Relaxed structures: amorphous Ga83Zr17 oxide

A learned potential made each cell by melting and quenching, and DFT then relaxed it at 0 K.

A cell of the glass, with its volume free (Ga32O60Zr6), relaxed in r2SCAN+rVV10:
98
Lattice="10.428 0 0 0 10.428 0 0 0 10.428" pbc="T T T"
Ga 1.925 6.228 0.056
O 2.717 2.708 0.228
O 9.114 6.354 0.229
O 10.11 10.005 0.215
O 3.551 5.483 0.385
O 0.691 4.959 0.79
Ga 7.6 7.228 0.76
O 4.663 7.736 0.887
O 1.711 7.771 1.016
Ga 3.47 9.159 1.031
O 5.017 0.005 1.138
Ga 6.849 0.209 1.11
Ga 3.874 1.499 1.138
Ga 1.183 3.199 1.053
O 10.2 1.982 1.161
O 2.425 0.292 1.562
O 6.389 6.058 1.563
O 7.526 8.963 1.579
Ga 0.579 0.131 1.739
Ga 9.811 5.738 1.938
O 7.367 1.374 2.538
O 8.701 4.247 2.473
Zr 4.753 6.767 2.702
O 0.246 8.93 2.683
O 8.479 6.802 2.771
O 4.27 2.06 2.895
O 1.687 3.225 2.874
O 3.518 8.568 2.937
Ga 1.661 7.61 2.966
Ga 7.31 5.326 3.204
O 2.939 6.062 3.229
Zr 9.26 2.452 3.256
Ga 7.747 8.38 3.312
O 0.186 0.96 3.445
O 0.452 6.094 3.53
Ga 5.835 1.378 3.647
O 5.541 4.903 3.564
Ga 2.715 2.11 4.005
O 6.136 7.704 4.032
Ga 1.861 4.773 4.104
Ga 0.086 9.732 4.329
O 5.36 10.196 4.335
O 8.594 9.283 4.589
Ga 3.514 9.478 4.578
O 0.019 3.889 4.659
O 1.73 8.51 4.699
O 2.572 0.586 5.025
O 3.189 3.647 4.991
Ga 5.009 3.978 5.044
O 8.586 2.181 5.1
O 7.908 5.406 5.083
O 5.996 2.421 5.167
Ga 9.765 5.562 5.318
Ga 6.06 8.975 5.593
O 2.262 5.945 6.036
O 10.02 7.265 6.078
O 10.38 10.159 6.094
Ga 1.419 7.544 6.245
O 4.279 8.709 6.158
Ga 9.965 2.917 6.322
O 5.278 5.23 6.414
Ga 9.006 8.86 6.416
Ga 7.338 1.703 6.46
O 1.226 2.279 6.555
Ga 6.998 5.977 6.618
O 7.132 7.836 6.737
O 7.188 10.258 6.66
Ga 1.555 0.425 6.824
O 10.097 4.684 7.043
Ga 3.62 5.602 7.228
O 1.9 8.92 7.401
O 8.882 1.984 7.607
O 6.221 2.44 7.818
O 3.19 1.285 7.89
Ga 3.746 8.841 8.038
O 7.824 5.24 8.083
Ga 2.01 2.725 8.185
O 3.183 4.153 8.298
O 9.215 8.886 8.308
O 4.075 7.001 8.383
O 5.239 9.926 8.514
O 0.722 0.522 8.606
Ga 4.895 1.329 8.558
Zr 7.214 9.272 8.601
Ga 6.979 3.756 8.936
Zr 9.751 5.011 9.034
O 0.883 6.671 8.994
O 0.529 3.217 9.225
Zr 0.773 8.914 9.366
Zr 9.576 1.495 9.514
O 5.623 4.822 9.527
O 6.689 7.617 9.583
O 2.818 9.228 9.668
O 7.636 0.45 9.855
O 8.531 3.433 9.86
Ga 5.081 6.563 9.942
Ga 4.066 3.894 9.974
O 5.068 2.256 10.186

A cell of the glass, with its volume free (Ga32O60Zr6), relaxed in r2SCAN+rVV10:
98
Lattice="10.6461 0 0 0 10.6461 0 0 0 10.6461" pbc="T T T"
Ga 2.021 1.85 0.041
O 8.661 6.529 0.241
Ga 9.493 8.131 0.167
O 6.652 8.34 0.17
Ga 8.628 2.602 0.421
O 3.418 9.319 0.465
Ga 0.818 4.299 0.726
Ga 4.915 8.369 0.932
O 6.865 2.625 1.001
O 9.581 4.101 0.974
O 9.777 1.382 1.214
Zr 1.477 8.963 1.423
O 4.294 1.786 1.563
O 1.802 2.885 1.554
O 3.854 4.8 1.71
O 6.786 5.583 1.664
Ga 8.66 5.49 1.76
O 10.15 8.241 1.994
O 1.165 5.428 2.246
O 2.582 7.701 2.463
Ga 3.391 3.194 2.611
O 5.372 8.229 2.66
O 0.879 10.394 2.764
Ga 6.679 2.638 2.885
Ga 2.966 5.958 2.894
Ga 4.427 0.793 3.142
Zr 9.792 1.198 3.179
Ga 6.316 6.527 3.218
O 6.243 0.802 3.254
O 8.414 2.75 3.519
O 9.2 5.845 3.464
O 5.119 3.262 3.64
O 8.783 10.191 3.621
O 7.547 7.758 3.747
Ga 0.333 5.5 3.837
O 3.536 9.971 3.767
Zr 9.344 8.165 3.917
O 2.988 1.786 4
O 4.558 6.336 4.032
O 2.779 4.427 4.206
Ga 1.88 0.197 4.254
Ga 4.486 8.448 4.3
O 6.807 5.103 4.476
Ga 7.178 10.516 4.539
O 0.49 1.559 4.604
O 0.538 7.189 4.602
O 10.64 4.113 4.94
Ga 5.019 4.666 4.876
O 5.929 9.35 5.306
Zr 1.69 3.004 5.412
Zr 8.51 4.324 5.417
O 1.315 9.807 5.716
O 7.797 1.021 5.791
O 3.412 7.921 5.805
Ga 1.568 7.963 5.869
O 8.711 8.786 6.042
O 8.734 5.891 6.493
O 7.086 3.528 6.707
O 4.676 4.637 6.684
O 2.136 1.662 6.815
Ga 6.964 8.939 6.836
O 9.578 3.031 7.122
O 1.676 4.282 7.142
Ga 1.637 0.031 7.368
O 0.662 7.81 7.465
Zr 7.904 1.813 7.579
Ga 3.992 8.088 7.581
Ga 9.785 8.921 7.552
Ga 3.238 4.921 7.798
O 5.76 8.037 7.881
O 7.439 10.33 8.035
Ga 5.955 4.143 8.121
O 3.137 9.714 8.132
Ga 0.207 3.757 8.225
O 10.589 10.503 8.172
Ga 8.683 6.13 8.297
O 2.925 6.707 8.256
O 8.763 7.94 8.748
O 10.348 5.465 8.824
O 6.289 2.468 8.915
O 7.068 5.427 9.006
Ga 1.126 6.76 9.038
O 4.305 4.328 9.213
O 8.896 1.76 9.457
O 3.578 1.617 9.727
Ga 3.818 10.433 9.697
O 0.771 2.964 9.803
Ga 7.18 9.74 9.759
Ga 10.159 0.466 10.028
O 5.631 0.053 10.237
O 1.873 5.443 10.278
O 0.679 8.045 10.321
Ga 5.407 1.919 10.525
O 1.27 0.154 10.612
Ga 3.681 5.348 10.621
Ga 6.707 6.465 10.55
O 4.8 6.759 10.62
O 8.882 9.857 10.552

A cell of the glass, with its volume free (Ga32O60Zr6), relaxed in r2SCAN+rVV10:
98
Lattice="10.5972 0 0 0 10.5972 0 0 0 10.5972" pbc="T T T"
O 8.276 6.458 0.19
Ga 9.672 7.71 0.194
Ga 1.858 0.293 0.29
O 0.817 1.9 0.342
O 2.7 9.085 0.34
Zr 4.735 1.917 0.569
O 8.556 9.278 0.632
O 5.455 10.367 0.72
O 3.551 3.696 0.844
Ga 8.006 2.784 1.297
O 0.915 4.536 1.28
O 5.595 6.621 1.585
Ga 4.005 9.549 1.592
Ga 7.343 6.054 1.69
O 3.057 0.557 1.853
O 10.495 7.515 1.947
O 7.594 1.087 2.019
Ga 0.638 2.737 2.029
O 7.311 4.27 2.115
Ga 8.897 10.353 2.134
O 0.033 0.368 2.388
Ga 0.934 6.019 2.419
O 4.928 2.267 2.516
O 9.518 3.013 2.577
Ga 3.395 4.008 2.727
O 2.73 5.853 2.774
O 3.945 8.421 3.002
Ga 4.489 6.6 3.138
O 2.115 2.708 3.166
O 8.31 6.412 3.197
Ga 6.362 1.406 3.426
O 4.782 4.797 3.644
Ga 3.427 1.236 3.666
Ga 9.576 7.7 3.745
O 8.598 9.427 3.745
O 5.156 0.087 3.797
Zr 8.58 4.401 3.869
O 10.567 5.676 4.036
Ga 0.451 0.017 4.135
O 5.89 7.335 4.231
O 7.115 2.775 4.329
O 0.494 8.659 4.519
Ga 5.117 9.009 4.508
O 2.287 10.565 4.571
O 4.19 2.402 4.987
Ga 5.687 3.837 4.953
O 7.193 5.005 5.235
Ga 2.126 8.852 5.422
O 10.47 1 5.572
O 9.605 3.683 5.551
Ga 6.995 6.75 5.57
O 8.664 7.621 5.585
Ga 0.43 4.878 5.691
O 3.821 8.358 5.702
Ga 8.065 9.616 5.653
O 7.688 0.819 5.91
O 1.963 4.056 5.942
O 6.237 9.224 6.112
Ga 9.009 2.136 6.364
O 4.914 4.269 6.568
Zr 3.297 2.938 6.739
O 9.435 9.637 6.946
O 0.139 6.169 6.985
Ga 9.992 7.885 7.003
O 1.327 8.682 7.167
O 2.286 1.139 7.286
O 6.26 6.828 7.293
Ga 4.944 8.244 7.27
Zr 0.48 0.146 7.482
Ga 6.679 1.044 7.508
O 4.932 1.563 7.583
O 7.532 2.702 7.565
O 10.045 1.761 8.043
Ga 4.687 5.361 7.97
O 3.696 6.927 8.012
Ga 3.694 0.495 8.331
O 8.39 5.106 8.449
O 3.948 9.331 8.43
O 3.357 4.096 8.628
Ga 10.13 5.707 8.714
O 9.137 7.578 8.71
O 7.195 10.551 8.829
Ga 7.426 6.679 8.924
Ga 7.416 3.644 9.132
O 0.627 4.228 9.082
Zr 2.309 8.127 9.188
O 5.923 5.31 9.426
O 1.023 10.031 9.374
Ga 10.412 2.654 9.579
O 6.173 7.966 9.717
O 3.264 1.213 9.947
O 0.675 6.86 9.855
Zr 2.291 4.75 10.244
O 8.848 3.148 10.322
Ga 6.854 9.628 10.299
O 6.386 2.711 10.447
O 3.233 6.535 10.448
Ga 5.059 6.653 10.458
